Relaxed structures from a DFT study of Sn at the coincidence interface of Cu(111) with N-terminated WC-type TaN(0001)

They can include metastable forms and reference structures, such as a clean host or a free molecule. Learned potentials proposed many of the starting structures, and made any amorphous part.

A periodic cell (Cu83N36SnTa27), relaxed in r2SCAN with the first 30 atoms held:
147
Lattice="7.5849 4.3791 0 -7.5849 4.3791 0 0 0 23.9352" pbc="T T T"
Ta 0.839 1.458 19.832
Ta -1.682 2.921 19.832
Ta 3.375 2.921 19.832
Ta -4.218 4.385 19.832
Ta 0.839 4.386 19.832
Ta 5.896 4.386 19.832
Ta -1.69 5.837 19.832
Ta 3.367 5.837 19.832
Ta 0.846 7.3 19.832
N -3.373 2.922 20.979
N 1.684 2.921 20.979
N -0.844 7.301 20.979
N -0.844 1.462 21.097
N -5.901 4.381 21.088
N -0.844 4.381 21.088
N 4.212 4.381 21.088
N -3.372 5.841 21.097
N 1.684 5.841 21.097
Cu 0.449 0.778 22.65
Cu -0.899 2.923 22.65
Cu 4.158 2.923 22.65
Cu -4.611 5.063 22.65
Cu 0.446 5.063 22.65
Cu 5.502 5.063 22.65
Cu -2.079 5.157 22.65
Cu 2.977 5.157 22.65
Cu 1.63 7.302 22.65
Cu -3.373 2.922 22.855
Cu 1.684 2.921 22.855
Cu -0.844 7.301 22.855
Cu -2.102 2.169 0.827
Cu 0.398 2.197 0.828
Cu 2.956 2.171 0.832
Cu -5.902 4.381 0.765
Cu -3.359 4.398 0.831
Cu -0.845 4.38 0.765
Cu 1.701 4.398 0.831
Cu 4.213 4.38 0.765
Cu 6.756 4.397 0.827
Cu 0.426 6.547 0.831
Cu -2.13 6.574 0.832
Cu 2.925 6.577 0.832
Cu -0.841 1.464 2.877
Cu 1.685 1.458 2.862
Cu -4.641 3.661 2.867
Cu -2.101 3.652 2.861
Cu 0.422 3.657 2.862
Cu 2.963 3.656 2.866
Cu 5.479 3.657 2.862
Cu -3.37 5.843 2.891
Cu -0.844 5.829 2.867
Cu 1.687 5.843 2.89
Cu 4.212 5.837 2.862
Cu 0.428 8.031 2.862
Cu 0.426 0.733 4.912
Cu -3.38 2.931 4.916
Cu -0.838 2.926 4.912
Cu 1.704 2.932 4.916
Cu 4.226 2.926 4.931
Cu -4.636 5.121 4.931
Cu -2.107 5.106 4.931
Cu 0.428 5.107 4.93
Cu 2.958 5.119 4.93
Cu 5.481 5.114 4.913
Cu -0.838 7.287 4.916
Cu 1.683 7.305 4.93
Cu -2.134 2.216 6.938
Cu 0.46 2.21 6.937
Cu 6.744 4.345 6.938
Cu 2.973 2.203 6.996
Cu -5.894 4.383 6.975
Cu -3.384 4.396 6.995
Cu -0.84 4.385 6.974
Cu 1.7 4.396 6.993
Cu 4.217 4.382 6.974
Cu -2.106 6.552 6.996
Cu 0.432 6.558 6.994
Cu 2.937 6.575 6.994
Cu 1.776 1.444 9.059
Sn -0.839 1.464 9.126
Cu -4.641 3.642 9.056
Cu 5.422 3.59 9.06
Cu -2.127 3.739 9.06
Cu 0.44 3.718 9.052
Cu 2.95 3.669 9.056
Cu -3.367 5.844 9.122
Cu -0.823 5.839 9.056
Cu 1.69 5.844 9.125
Cu 4.155 5.823 9.052
Cu 0.475 7.989 9.052
Cu -3.368 2.916 10.993
Cu 1.681 2.927 10.992
Cu -0.834 7.306 10.992
Cu 4.146 2.91 11.194
Cu -4.587 5.059 11.194
Cu 0.453 5.085 11.195
Cu -2.08 5.179 11.194
Cu 2.962 5.151 11.195
Cu 1.65 7.291 11.196
Cu 0.491 0.768 11.268
Cu -0.903 2.964 11.269
Cu 5.476 5.037 11.268
N -0.844 1.464 12.778
N -5.894 4.379 12.764
N -0.842 4.39 12.764
N 4.207 4.381 12.764
N -3.372 5.843 12.762
N 1.685 5.842 12.763
N -3.37 2.92 12.871
N 1.682 2.922 12.871
N -0.843 7.305 12.871
Ta 0.842 1.459 14.032
Ta -1.682 2.924 14.031
Ta 3.375 2.922 14.02
Ta -4.214 4.386 14.02
Ta 0.842 4.385 14.021
Ta 5.897 4.384 14.031
Ta -1.69 5.839 14.02
Ta 3.368 5.839 14.021
Ta 0.846 7.301 14.021
N -0.843 1.463 15.513
N -3.371 2.922 15.515
N 1.685 2.922 15.515
N -5.899 4.382 15.509
N -0.844 4.382 15.509
N 4.213 4.381 15.509
N -3.372 5.842 15.509
N 1.685 5.842 15.508
N -0.844 7.302 15.515
Ta 0.842 1.462 16.929
Ta -1.687 2.922 16.929
Ta 3.37 2.922 16.927
Ta -4.214 4.382 16.927
Ta 0.842 4.382 16.927
Ta 5.898 4.381 16.929
Ta -1.686 5.842 16.927
Ta 3.37 5.842 16.927
Ta 0.842 7.301 16.927
N -0.844 1.462 18.347
N -3.373 2.922 18.34
N 1.685 2.922 18.34
N -5.9 4.381 18.345
N -0.844 4.382 18.345
N 4.212 4.382 18.345
N -3.372 5.841 18.345
N 1.684 5.841 18.346
N -0.844 7.301 18.34

A periodic cell (Cu83N36SnTa27), relaxed in r2SCAN with the first 30 atoms held:
147
Lattice="7.5849 4.3791 0 -7.5849 4.3791 0 0 0 23.9352" pbc="T T T"
Ta 0.839 1.458 19.832
Ta -1.682 2.921 19.832
Ta 3.375 2.921 19.832
Ta -4.218 4.385 19.832
Ta 0.839 4.386 19.832
Ta 5.896 4.386 19.832
Ta -1.69 5.837 19.832
Ta 3.367 5.837 19.832
Ta 0.846 7.3 19.832
N -3.373 2.922 20.979
N 1.684 2.921 20.979
N -0.844 7.301 20.979
N -0.844 1.462 21.097
N -5.901 4.381 21.088
N -0.844 4.381 21.088
N 4.212 4.381 21.088
N -3.372 5.841 21.097
N 1.684 5.841 21.097
Cu 0.449 0.778 22.65
Cu -0.899 2.923 22.65
Cu 4.158 2.923 22.65
Cu -4.611 5.063 22.65
Cu 0.446 5.063 22.65
Cu 5.502 5.063 22.65
Cu -2.079 5.157 22.65
Cu 2.977 5.157 22.65
Cu 1.63 7.302 22.65
Cu -3.373 2.922 22.855
Cu 1.684 2.921 22.855
Cu -0.844 7.301 22.855
Cu -2.103 2.169 0.829
Cu 0.394 2.194 0.826
Cu 2.951 2.169 0.83
Cu -5.904 4.378 0.767
Cu -3.361 4.399 0.832
Cu -0.848 4.38 0.762
Cu 1.699 4.399 0.826
Cu 4.211 4.381 0.768
Cu 6.754 4.394 0.833
Cu 0.424 6.546 0.829
Cu -2.135 6.576 0.832
Cu 2.926 6.576 0.834
Cu -0.845 1.461 2.884
Cu 1.677 1.453 2.861
Cu -4.64 3.658 2.873
Cu -2.105 3.655 2.86
Cu 0.416 3.657 2.853
Cu 2.954 3.656 2.861
Cu 5.473 3.657 2.873
Cu -3.381 5.847 2.89
Cu -0.852 5.834 2.86
Cu 1.685 5.842 2.883
Cu 4.216 5.839 2.868
Cu 0.425 8.023 2.867
Cu 0.417 0.712 4.914
Cu -3.367 2.93 4.934
Cu -0.845 2.923 4.909
Cu 1.684 2.922 4.908
Cu 4.205 2.931 4.934
Cu -4.649 5.116 4.933
Cu -2.126 5.12 4.915
Cu 0.418 5.115 4.908
Cu 2.964 5.122 4.916
Cu 5.484 5.113 4.935
Cu -0.848 7.292 4.932
Cu 1.69 7.295 4.934
Cu 0.417 2.133 6.929
Cu -0.889 4.407 6.916
Cu 1.722 4.41 6.929
Cu -2.104 2.192 6.995
Cu 2.947 2.197 7.002
Cu -5.903 4.366 6.981
Cu -3.398 4.4 6.994
Cu 4.223 4.39 6.984
Cu 6.734 4.369 6.999
Cu -2.132 6.574 6.993
Cu 0.427 6.572 6.993
Cu 2.957 6.573 7.002
Sn 0.39 3.644 9.049
Cu -0.873 5.897 9.045
Cu -0.886 1.395 9.134
Cu 1.735 1.383 9.07
Cu -4.656 3.643 9.061
Cu 5.458 3.646 9.063
Cu -2.188 3.681 9.052
Cu 3.023 3.678 9.07
Cu -3.376 5.848 9.129
Cu 4.224 5.828 9.059
Cu 1.714 5.901 9.139
Cu 0.426 8.051 9.058
Cu -3.384 2.912 10.996
Cu 1.749 2.891 11.032
Cu -0.834 7.307 10.996
Cu 0.444 0.776 11.208
Cu 4.191 2.906 11.204
Cu 5.495 5.05 11.204
Cu -4.589 5.059 11.204
Cu -2.072 5.154 11.197
Cu 2.984 5.158 11.207
Cu 1.639 7.32 11.203
Cu -0.937 2.897 11.253
Cu 0.468 5.096 11.261
N -0.841 1.46 12.769
N -5.898 4.383 12.759
N -0.842 4.385 12.762
N 4.216 4.383 12.759
N -3.371 5.841 12.766
N 1.688 5.843 12.771
N -3.369 2.919 12.872
N 1.685 2.922 12.888
N -0.841 7.304 12.872
Ta 0.841 1.457 14.026
Ta -1.68 2.924 14.027
Ta 3.378 2.925 14.025
Ta -4.214 4.387 14.019
Ta 0.841 4.385 14.033
Ta 5.898 4.385 14.022
Ta -1.687 5.839 14.022
Ta 3.37 5.838 14.022
Ta 0.849 7.301 14.021
N -0.843 1.463 15.511
N -3.37 2.922 15.514
N 1.686 2.922 15.518
N -5.899 4.382 15.509
N -0.844 4.382 15.51
N 4.214 4.382 15.509
N -3.371 5.842 15.51
N 1.686 5.842 15.511
N -0.843 7.302 15.515
Ta 0.843 1.463 16.928
Ta -1.686 2.922 16.928
Ta 3.371 2.922 16.928
Ta -4.214 4.382 16.927
Ta 0.843 4.382 16.93
Ta 5.899 4.382 16.927
Ta -1.686 5.842 16.927
Ta 3.371 5.842 16.927
Ta 0.842 7.302 16.927
N -0.844 1.462 18.346
N -3.372 2.922 18.34
N 1.685 2.922 18.34
N -5.9 4.382 18.345
N -0.844 4.382 18.345
N 4.213 4.382 18.345
N -3.372 5.841 18.346
N 1.685 5.842 18.346
N -0.844 7.301 18.339

A periodic cell (Cu83N36SnTa27), relaxed in r2SCAN with the first 30 atoms held:
147
Lattice="7.5849 4.3791 0 -7.5849 4.3791 0 0 0 23.9352" pbc="T T T"
Ta 0.839 1.458 19.832
Ta -1.682 2.921 19.832
Ta 3.375 2.921 19.832
Ta -4.218 4.385 19.832
Ta 0.839 4.386 19.832
Ta 5.896 4.386 19.832
Ta -1.69 5.837 19.832
Ta 3.367 5.837 19.832
Ta 0.846 7.3 19.832
N -3.373 2.922 20.979
N 1.684 2.921 20.979
N -0.844 7.301 20.979
N -0.844 1.462 21.097
N -5.901 4.381 21.088
N -0.844 4.381 21.088
N 4.212 4.381 21.088
N -3.372 5.841 21.097
N 1.684 5.841 21.097
Cu 0.449 0.778 22.65
Cu -0.899 2.923 22.65
Cu 4.158 2.923 22.65
Cu -4.611 5.063 22.65
Cu 0.446 5.063 22.65
Cu 5.502 5.063 22.65
Cu -2.079 5.157 22.65
Cu 2.977 5.157 22.65
Cu 1.63 7.302 22.65
Cu -3.373 2.922 22.855
Cu 1.684 2.921 22.855
Cu -0.844 7.301 22.855
Cu -2.101 2.171 0.832
Cu 0.397 2.199 0.83
Cu 2.957 2.171 0.828
Cu -5.899 4.383 0.763
Cu -3.356 4.4 0.827
Cu -0.844 4.384 0.766
Cu 1.701 4.399 0.831
Cu 4.214 4.382 0.766
Cu 6.758 4.401 0.83
Cu -2.128 6.578 0.831
Cu 0.428 6.55 0.831
Cu 2.926 6.576 0.83
Cu -0.841 1.469 2.889
Cu 1.684 1.461 2.86
Cu -4.634 3.66 2.86
Cu -2.099 3.658 2.862
Cu 0.42 3.663 2.866
Cu 2.96 3.655 2.861
Cu 5.481 3.663 2.866
Cu -3.367 5.847 2.88
Cu -0.841 5.841 2.868
Cu 1.688 5.846 2.889
Cu 4.213 5.837 2.866
Cu 0.434 8.038 2.862
Cu 0.428 0.743 4.922
Cu -3.367 2.927 4.92
Cu -0.844 2.937 4.925
Cu 1.69 2.928 4.917
Cu 4.224 2.93 4.917
Cu -4.63 5.119 4.91
Cu -2.102 5.121 4.919
Cu 0.427 5.12 4.932
Cu 2.954 5.109 4.924
Cu 5.484 5.122 4.929
Cu -0.826 7.315 4.922
Cu 1.696 7.309 4.921
Cu -2.103 2.206 6.993
Cu 0.406 2.21 6.967
Cu 2.966 2.203 6.964
Cu -5.888 4.392 6.957
Cu -3.366 4.397 6.968
Cu -0.841 4.402 6.975
Cu 1.685 4.385 6.991
Cu 4.226 4.382 6.967
Cu 6.755 4.408 6.992
Cu 2.956 6.55 6.968
Cu -2.078 6.588 6.961
Cu 0.448 6.587 6.992
Cu 1.659 1.498 8.958
Cu -4.636 3.588 8.964
Cu -2.094 3.689 9.038
Cu 0.39 3.668 9.04
Cu 2.963 3.683 9.031
Cu 5.492 3.671 9.028
Cu 4.239 5.809 9.033
Cu -3.298 5.896 9.004
Cu -0.793 5.856 9.037
Cu 0.44 8.07 9.042
Cu -0.856 1.492 9.099
Cu 1.695 5.825 9.096
Cu -3.357 2.88 10.97
Cu 1.67 2.94 10.969
Cu -0.846 7.327 10.98
Cu 4.219 3.013 11.135
Sn -4.617 5.076 11.094
Cu -1.982 5.185 11.147
Cu 0.345 0.791 11.156
Cu -0.899 2.935 11.185
Cu 0.465 5.044 11.182
Cu 2.967 5.149 11.182
Cu 5.487 5.106 11.18
Cu 1.574 7.217 11.16
N -0.845 1.463 12.764
N -5.893 4.386 12.777
N -0.848 4.384 12.751
N 4.212 4.383 12.755
N -3.386 5.833 12.784
N 1.683 5.844 12.759
N -3.383 2.941 12.868
N 1.693 2.908 12.86
N -0.843 7.296 12.861
Ta 0.833 1.464 14.03
Ta -1.684 2.924 14.016
Ta 3.373 2.929 14.029
Ta 0.84 4.382 14.013
Ta 5.897 4.383 14.012
Ta -1.687 5.835 14.023
Ta 3.366 5.838 14.015
Ta 0.844 7.297 14.024
Ta -4.211 4.371 14.077
N -0.847 1.462 15.508
N -3.37 2.918 15.52
N 1.684 2.921 15.514
N -5.904 4.38 15.518
N -0.844 4.382 15.505
N 4.212 4.383 15.506
N -3.37 5.843 15.518
N 1.682 5.84 15.506
N -0.844 7.298 15.511
Ta 0.84 1.462 16.928
Ta -1.687 2.921 16.927
Ta 3.37 2.922 16.928
Ta -4.216 4.381 16.936
Ta 0.841 4.381 16.924
Ta 5.898 4.381 16.924
Ta -1.686 5.841 16.927
Ta 3.37 5.84 16.926
Ta 0.84 7.299 16.928
N -0.845 1.462 18.345
N -3.372 2.92 18.341
N 1.684 2.922 18.339
N -5.902 4.381 18.347
N -0.844 4.381 18.344
N 4.213 4.381 18.344
N -3.372 5.843 18.348
N 1.684 5.84 18.345
N -0.845 7.301 18.339

A periodic cell (Cu83N36SnTa27), relaxed in r2SCAN with the first 30 atoms held:
147
Lattice="7.5849 4.3791 0 -7.5849 4.3791 0 0 0 23.9352" pbc="T T T"
Ta 0.839 1.458 19.832
Ta -1.682 2.921 19.832
Ta 3.375 2.921 19.832
Ta -4.218 4.385 19.832
Ta 0.839 4.386 19.832
Ta 5.896 4.386 19.832
Ta -1.69 5.837 19.832
Ta 3.367 5.837 19.832
Ta 0.846 7.3 19.832
N -3.373 2.922 20.979
N 1.684 2.921 20.979
N -0.844 7.301 20.979
N -0.844 1.462 21.097
N -5.901 4.381 21.088
N -0.844 4.381 21.088
N 4.212 4.381 21.088
N -3.372 5.841 21.097
N 1.684 5.841 21.097
Cu 0.449 0.778 22.65
Cu -0.899 2.923 22.65
Cu 4.158 2.923 22.65
Cu -4.611 5.063 22.65
Cu 0.446 5.063 22.65
Cu 5.502 5.063 22.65
Cu -2.079 5.157 22.65
Cu 2.977 5.157 22.65
Cu 1.63 7.302 22.65
Cu -3.373 2.922 22.855
Cu 1.684 2.921 22.855
Cu -0.844 7.301 22.855
Cu -2.103 2.169 0.83
Cu 0.396 2.196 0.826
Cu 2.955 2.168 0.826
Cu -5.902 4.379 0.765
Cu -3.358 4.397 0.831
Cu -0.847 4.38 0.765
Cu 1.699 4.398 0.826
Cu 4.212 4.381 0.764
Cu 6.756 4.397 0.83
Cu 0.425 6.548 0.831
Cu -2.131 6.576 0.831
Cu 2.926 6.575 0.831
Cu -0.842 1.464 2.882
Cu 1.681 1.453 2.855
Cu -4.639 3.653 2.867
Cu -2.105 3.653 2.867
Cu 0.416 3.657 2.855
Cu 2.957 3.653 2.854
Cu 5.476 3.658 2.866
Cu -3.375 5.843 2.882
Cu -0.851 5.835 2.866
Cu 1.683 5.839 2.881
Cu 4.212 5.836 2.867
Cu 0.427 8.028 2.866
Cu 0.425 0.731 4.916
Cu -3.37 2.921 4.935
Cu -0.84 2.928 4.915
Cu 1.687 2.922 4.902
Cu 4.215 2.927 4.915
Cu -4.639 5.11 4.915
Cu -2.12 5.118 4.923
Cu 0.418 5.11 4.915
Cu 2.952 5.108 4.915
Cu 5.49 5.12 4.922
Cu -0.842 7.301 4.931
Cu 1.687 7.288 4.923
Cu -5.899 4.345 6.941
Cu -0.874 4.4 6.942
Cu 4.247 4.401 6.941
Cu -2.086 2.207 6.994
Cu 0.422 2.188 6.964
Cu 2.955 2.195 6.962
Cu -3.393 4.391 6.993
Cu 1.682 4.385 6.961
Cu 6.757 4.391 6.991
Cu 2.953 6.547 6.994
Cu -2.121 6.578 6.991
Cu 0.423 6.555 6.991
Cu 1.703 1.352 8.934
Cu 0.321 3.696 8.934
Cu 3.04 3.721 8.933
Cu -4.652 3.608 9.041
Cu -2.133 3.693 9.04
Cu 5.493 3.663 9.041
Cu -0.855 5.849 9.041
Cu 4.265 5.847 9.04
Cu 0.426 8.017 9.04
Cu -0.833 1.466 9.102
Cu -3.374 5.849 9.103
Cu 1.685 5.836 9.103
Sn 1.688 2.922 10.89
Cu -3.369 2.922 10.982
Cu -0.841 7.302 10.987
Cu 0.411 0.704 11.173
Cu -0.951 2.929 11.173
Cu 4.246 2.927 11.174
Cu -4.583 5.015 11.175
Cu 0.405 5.137 11.175
Cu 5.513 5.075 11.184
Cu -2.089 5.159 11.184
Cu 3.011 5.204 11.172
Cu 1.638 7.292 11.184
N -0.837 1.465 12.762
N -5.9 4.386 12.758
N -0.841 4.381 12.758
N 4.21 4.381 12.758
N -3.377 5.847 12.763
N 1.683 5.835 12.762
N -3.372 2.922 12.862
N 1.685 2.922 12.925
N -0.844 7.302 12.868
Ta 0.835 1.447 14.047
Ta -1.679 2.922 14.015
Ta 3.387 2.923 14.047
Ta -4.217 4.387 14.015
Ta 0.834 4.395 14.047
Ta 5.897 4.384 14.017
Ta -1.688 5.839 14.017
Ta 3.367 5.836 14.015
Ta 0.845 7.301 14.016
N -0.846 1.461 15.51
N -3.372 2.922 15.509
N 1.685 2.922 15.526
N -5.9 4.379 15.509
N -0.846 4.383 15.509
N 4.215 4.383 15.51
N -3.37 5.84 15.51
N 1.685 5.844 15.51
N -0.843 7.301 15.515
Ta 0.842 1.462 16.931
Ta -1.688 2.922 16.926
Ta 3.37 2.922 16.932
Ta -4.214 4.381 16.926
Ta 0.842 4.382 16.931
Ta 5.899 4.381 16.927
Ta -1.686 5.842 16.927
Ta 3.371 5.842 16.926
Ta 0.841 7.301 16.927
N -0.845 1.462 18.346
N -3.372 2.922 18.338
N 1.684 2.922 18.342
N -5.9 4.381 18.345
N -0.845 4.381 18.345
N 4.213 4.383 18.345
N -3.372 5.84 18.346
N 1.685 5.842 18.346
N -0.844 7.301 18.339

A slab (Cu84N36SnTa27), relaxed in r2SCAN with the first 30 atoms held:
148
Lattice="7.5849 4.3791 0 -7.5849 4.3791 0 0 0 35.15" pbc="T T F"
Ta 0.838 1.462 13.418
Ta -1.683 2.925 13.418
Ta 3.374 2.925 13.418
Ta -4.218 4.389 13.418
Ta 0.839 4.39 13.418
Ta 5.895 4.39 13.418
Ta -1.69 5.841 13.418
Ta 3.366 5.841 13.418
Ta 0.846 7.304 13.418
N -3.373 2.926 14.565
N 1.684 2.925 14.565
N -0.845 7.305 14.565
N -0.845 1.466 14.683
N -5.901 4.385 14.675
N -0.845 4.385 14.675
N 4.212 4.385 14.675
N -3.373 5.845 14.683
N 1.684 5.845 14.683
Cu 0.448 0.782 16.236
Cu -0.899 2.927 16.236
Cu 4.157 2.927 16.236
Cu -4.612 5.067 16.236
Cu 0.445 5.067 16.236
Cu 5.502 5.067 16.236
Cu -2.08 5.161 16.236
Cu 2.977 5.161 16.236
Cu 1.629 7.306 16.236
Cu -3.373 2.926 16.441
Cu 1.684 2.925 16.441
Cu -0.845 7.305 16.441
Sn -0.002 0.006 4.877
N -0.8 1.388 6.415
N -5.99 4.385 6.415
N -0.8 7.382 6.415
N -3.382 2.91 6.485
N 1.673 2.908 6.491
N -0.827 4.385 6.485
N 4.232 4.386 6.491
N -3.382 5.86 6.485
N 1.673 5.863 6.491
Ta -1.688 2.927 7.544
Ta 3.369 2.925 7.526
Ta -4.214 4.386 7.543
Ta 0.84 4.385 7.527
Ta -1.689 5.843 7.543
Ta 3.369 5.846 7.527
Ta 0.86 1.498 7.604
Ta 5.859 4.385 7.604
Ta 0.859 7.273 7.603
N -0.851 1.477 9.084
N -3.368 2.934 9.108
N 1.682 2.922 9.117
N -5.889 4.385 9.084
N -0.855 4.385 9.108
N 4.216 4.385 9.116
N -3.368 5.836 9.108
N 1.682 5.848 9.116
N -0.851 7.294 9.084
Ta 0.84 1.465 10.512
Ta -1.689 2.928 10.506
Ta 3.37 2.924 10.509
Ta -4.213 4.385 10.506
Ta 0.839 4.385 10.509
Ta 5.899 4.385 10.512
Ta -1.689 5.843 10.506
Ta 3.37 5.847 10.509
Ta 0.84 7.306 10.512
N -0.845 1.466 11.933
N -3.373 2.925 11.925
N 1.684 2.926 11.924
N -5.901 4.385 11.931
N -0.844 4.386 11.93
N 4.211 4.385 11.929
N -3.373 5.845 11.931
N 1.684 5.844 11.93
N -0.845 7.304 11.926
Cu -5.903 4.384 18.299
Cu -0.846 4.384 18.299
Cu 4.21 4.384 18.299
Cu -2.104 2.175 18.367
Cu 0.397 2.2 18.366
Cu 2.952 2.175 18.367
Cu -3.359 4.4 18.366
Cu 1.697 4.4 18.366
Cu 6.754 4.401 18.366
Cu -2.131 6.579 18.366
Cu 0.424 6.554 18.367
Cu 2.925 6.579 18.366
Cu -0.847 1.465 20.436
Cu 1.678 1.457 20.413
Cu -4.644 3.66 20.413
Cu -2.104 3.656 20.413
Cu 0.413 3.66 20.413
Cu 2.952 3.655 20.413
Cu 5.469 3.66 20.413
Cu -3.376 5.844 20.436
Cu -0.85 5.836 20.413
Cu 1.681 5.844 20.436
Cu 4.206 5.836 20.413
Cu 0.424 8.035 20.413
Cu 0.418 0.734 22.488
Cu -3.375 2.925 22.475
Cu -0.846 2.927 22.488
Cu 1.682 2.925 22.475
Cu 4.21 2.927 22.488
Cu -4.641 5.114 22.488
Cu -2.11 5.114 22.488
Cu 0.416 5.114 22.488
Cu 2.947 5.114 22.488
Cu 5.472 5.114 22.488
Cu -0.846 7.304 22.475
Cu 1.682 7.306 22.488
Cu -2.112 2.195 24.55
Cu 0.418 2.196 24.551
Cu 2.945 2.195 24.55
Cu -5.904 4.385 24.553
Cu -3.375 4.384 24.551
Cu -0.847 4.385 24.553
Cu 1.681 4.383 24.55
Cu 4.209 4.385 24.553
Cu 6.738 4.383 24.551
Cu -2.11 6.575 24.551
Cu 0.417 6.574 24.55
Cu 2.947 6.575 24.55
Cu -0.845 1.466 26.61
Cu 1.683 1.466 26.612
Cu -4.638 3.655 26.612
Cu -2.11 3.655 26.611
Cu 0.419 3.655 26.612
Cu 2.947 3.655 26.611
Cu 5.475 3.655 26.612
Cu -3.374 5.845 26.61
Cu -0.846 5.845 26.612
Cu 1.683 5.845 26.61
Cu 4.211 5.845 26.611
Cu 0.418 8.034 26.611
Cu 0.417 0.735 28.653
Cu -3.375 2.925 28.653
Cu -0.847 2.925 28.653
Cu 1.682 2.925 28.653
Cu 4.209 2.925 28.653
Cu -4.64 5.114 28.653
Cu -2.111 5.114 28.653
Cu 0.417 5.114 28.653
Cu 2.945 5.114 28.653
Cu 5.474 5.114 28.653
Cu -0.847 7.304 28.653
Cu 1.681 7.304 28.653

A slab (Cu83N36SnTa27), relaxed in r2SCAN with the first 30 atoms held:
147
Lattice="7.5849 4.3791 0 -7.5849 4.3791 0 0 0 35.15" pbc="T T F"
Ta 0.838 1.462 13.418
Ta -1.683 2.925 13.418
Ta 3.374 2.925 13.418
Ta -4.218 4.389 13.418
Ta 0.839 4.39 13.418
Ta 5.895 4.39 13.418
Ta -1.69 5.841 13.418
Ta 3.366 5.841 13.418
Ta 0.846 7.304 13.418
N -3.373 2.926 14.565
N 1.684 2.925 14.565
N -0.845 7.305 14.565
N -0.845 1.466 14.683
N -5.901 4.385 14.675
N -0.845 4.385 14.675
N 4.212 4.385 14.675
N -3.373 5.845 14.683
N 1.684 5.845 14.683
Cu 0.448 0.782 16.236
Cu -0.899 2.927 16.236
Cu 4.157 2.927 16.236
Cu -4.612 5.067 16.236
Cu 0.445 5.067 16.236
Cu 5.502 5.067 16.236
Cu -2.08 5.161 16.236
Cu 2.977 5.161 16.236
Cu 1.629 7.306 16.236
Cu -3.373 2.926 16.441
Cu 1.684 2.925 16.441
Cu -0.845 7.305 16.441
N -0.844 1.464 6.495
N -3.372 2.924 6.495
N 1.685 2.924 6.495
N -5.9 4.383 6.495
N -0.844 4.383 6.495
N 4.213 4.383 6.495
N -3.372 5.843 6.495
N 1.685 5.843 6.495
N -0.844 7.303 6.495
Ta 0.84 1.466 7.538
Ta -1.688 2.926 7.538
Ta 3.368 2.926 7.539
Ta -4.217 4.386 7.538
Ta 0.84 4.386 7.539
Ta 5.897 4.386 7.538
Ta -1.688 5.846 7.538
Ta 3.368 5.846 7.538
Ta 0.84 7.305 7.538
N -0.845 1.466 9.103
N -3.373 2.926 9.103
N 1.683 2.926 9.104
N -5.902 4.386 9.103
N -0.845 4.385 9.103
N 4.211 4.385 9.103
N -3.373 5.845 9.103
N 1.683 5.845 9.103
N -0.845 7.305 9.103
Ta 0.841 1.466 10.509
Ta -1.688 2.925 10.509
Ta 3.369 2.925 10.509
Ta -4.216 4.385 10.509
Ta 0.841 4.385 10.509
Ta 5.897 4.385 10.509
Ta -1.687 5.845 10.509
Ta 3.369 5.845 10.509
Ta 0.84 7.305 10.509
N -0.845 1.466 11.931
N -3.373 2.925 11.925
N 1.684 2.925 11.925
N -5.901 4.385 11.931
N -0.845 4.385 11.931
N 4.212 4.385 11.93
N -3.373 5.845 11.931
N 1.683 5.845 11.931
N -0.845 7.305 11.925
Cu -5.902 4.384 18.298
Cu -0.846 4.385 18.299
Cu 4.213 4.385 18.3
Cu -2.103 2.176 18.366
Cu 0.398 2.2 18.368
Cu 2.954 2.175 18.368
Cu -3.359 4.4 18.365
Cu 1.699 4.402 18.367
Cu 6.756 4.401 18.366
Cu -2.13 6.58 18.366
Cu 0.424 6.554 18.365
Cu 2.928 6.579 18.366
Cu -0.847 1.465 20.435
Cu 1.68 1.457 20.411
Cu -4.642 3.659 20.414
Cu -2.104 3.658 20.413
Cu 0.413 3.661 20.411
Cu 2.955 3.657 20.411
Cu 5.473 3.66 20.413
Cu -3.373 5.845 20.436
Cu -0.85 5.838 20.414
Cu 1.682 5.846 20.436
Cu 4.209 5.839 20.413
Cu 0.426 8.034 20.413
Cu 0.421 0.737 22.486
Cu -3.37 2.926 22.479
Cu -0.843 2.929 22.485
Cu 1.686 2.927 22.47
Cu 4.214 2.929 22.486
Cu -4.637 5.115 22.487
Cu -2.105 5.115 22.492
Cu 0.419 5.116 22.487
Cu 2.95 5.116 22.486
Cu 5.475 5.115 22.491
Cu -0.843 7.307 22.478
Cu 1.685 7.31 22.492
Cu 0.42 2.197 24.547
Cu 2.944 2.196 24.547
Cu 1.681 4.383 24.547
Cu -2.112 2.196 24.552
Cu -5.904 4.389 24.557
Cu -3.376 4.385 24.552
Cu -0.843 4.382 24.557
Cu 4.206 4.383 24.557
Cu 6.738 4.384 24.552
Cu -2.11 6.574 24.552
Cu 0.417 6.574 24.551
Cu 2.946 6.576 24.552
Cu -0.839 1.471 26.607
Cu 1.684 1.482 26.627
Cu 0.433 3.65 26.627
Cu -4.638 3.66 26.61
Cu -2.104 3.657 26.609
Cu 2.936 3.65 26.625
Cu 5.473 3.657 26.608
Cu -3.378 5.85 26.609
Cu -0.842 5.844 26.61
Cu 1.684 5.841 26.608
Cu 4.211 5.843 26.608
Cu 0.422 8.04 26.609
Cu -3.373 2.928 28.646
Cu -2.107 5.116 28.644
Cu 5.475 5.116 28.643
Cu -0.844 7.306 28.646
Cu 1.684 7.308 28.644
Cu 0.397 0.702 28.667
Cu -0.887 2.926 28.667
Cu 4.254 2.926 28.666
Cu -4.615 5.082 28.669
Cu 0.401 5.153 28.669
Cu 2.968 5.154 28.666
Sn 1.684 2.927 29.278
